Relaxed crystal structures

Ba2Hg5Sn3 (Ibam), relaxed in r2SCAN+rVV10:
{"group": "Ibam", "cell": {"a": 11.677, "b": 14.028, "c": 7.006}, "sites": [["Ba", "8j", 0.2473, 0.1261, 0], ["Hg", "4a", 0, 0, 0.25], ["Hg", "8g", 0, 0.255, 0.25], ["Hg", "8j", 0.1351, 0.3777, 0], ["Sn", "4b", 0.5, 0, 0.25], ["Sn", "8j", 0.1276, 0.8715, 0]]}

Lu3HgSn6 (Cmmm), relaxed in r2SCAN+rVV10:
{"group": "Cmmm", "cell": {"a": 4.298, "b": 25.9, "c": 4.354}, "sites": [["Lu", "2a", 0, 0, 0], ["Lu", "4j", 0, 0.3103, 0.5], ["Hg", "2c", 0.5, 0, 0.5], ["Sn", "4i", 0, 0.2107, 0], ["Sn", "4i", 0, 0.4035, 0], ["Sn", "4j", 0, 0.0953, 0.5]]}

Sc4SnS2 (Cmcm), relaxed in r2SCAN+rVV10:
{"group": "Cmcm", "cell": {"a": 3.691, "b": 12.377, "c": 12.457}, "sites": [["Sc", "4a", 0, 0, 0], ["Sc", "4c", 0, 0.4224, 0.25], ["Sc", "8f", 0, 0.2634, 0.6174], ["Sn", "4c", 0, 0.1033, 0.25], ["S", "8f", 0, 0.3659, 0.0565]]}

Sc4SnS2 (I41/amd), relaxed in r2SCAN+rVV10:
{"group": "I4_1/amd", "origin": 2, "cell": {"a": 8.456, "c": 8.259}, "sites": [["Sc", "16h", 0, 0.0719, 0.2012], ["Sn", "4a", 0, 0.75, 0.125], ["S", "8d", 0, 0, 0.5]]}

Li5Hg2Sn (I4/mmm), relaxed in r2SCAN+rVV10:
{"group": "I4/mmm", "cell": {"a": 4.674, "c": 12.853}, "sites": [["Li", "2a", 0, 0, 0], ["Li", "8g", 0, 0.5, 0.1256], ["Hg", "4e", 0, 0, 0.2473], ["Sn", "2b", 0, 0, 0.5]]}

NiSnS (P213), relaxed in r2SCAN+rVV10:
{"group": "P2_13", "cell": {"a": 5.86}, "sites": [["Ni", "4a", 0.0223, 0.0223, 0.0223], ["Sn", "4a", 0.3745, 0.3745, 0.3745], ["S", "4a", 0.6269, 0.6269, 0.6269]]}

NiSnS (Pca21), relaxed in r2SCAN+rVV10:
{"group": "Pca2_1", "cell": {"a": 5.88, "b": 5.858, "c": 5.86}, "sites": [["Ni", "4a", 0.9806, 0.2812, 0.02], ["Sn", "4a", 0.6233, 0.868, 0.6366], ["S", "4a", 0.3732, 0.6215, 0.3857]]}
